Relaxed crystal structures

NdBi2TiNbO9 (P21), relaxed in r2SCAN:
{"group": "P2_1", "cell": {"a": 5.428, "b": 5.446, "c": 12.867, "beta": 101.78}, "sites": [["Nd", "2a", 0.2462, 0, 0.4999], ["Bi", "2a", 0.0217, 0.9614, 0.1013], ["Bi", "2a", 0.4255, 0.9518, 0.8976], ["Ti", "2a", 0.3317, 0.5246, 0.6714], ["Nb", "2a", 0.1735, 0.5277, 0.3289], ["O", "2a", 0.0229, 0.5329, 0.1858], ["O", "2a", 0.0325, 0.7657, 0.6251], ["O", "2a", 0.0907, 0.267, 0.6258], ["O", "2a", 0.2364, 0.7321, -0.0011], ["O", "2a", 0.2627, 0.2325, -0.0009], ["O", "2a", 0.3292, 0.5423, 0.8101], ["O", "2a", 0.3208, 0.5549, 0.4989], ["O", "2a", 0.3742, 0.8358, 0.3297], ["O", "2a", 0.4633, 0.3322, 0.33]]}

SrBi2Ta2O9 (Cmc21), relaxed in r2SCAN:
{"group": "Cmc2_1", "cell": {"a": 25.139, "b": 5.552, "c": 5.557}, "sites": [["Sr", "4a", 0, 0.2521, 0], ["Bi", "8b", 0.1999, 0.2178, 0.0861], ["Ta", "8b", 0.0833, 0.2479, 0.4969], ["O", "4a", 0, 0.2933, 0.4827], ["O", "8b", 0.0675, 0.0093, 0.7454], ["O", "8b", 0.0836, 0.4864, 0.2248], ["O", "8b", 0.1567, 0.1827, 0.4772], ["O", "8b", 0.2503, 0.4796, 0.2951]]}
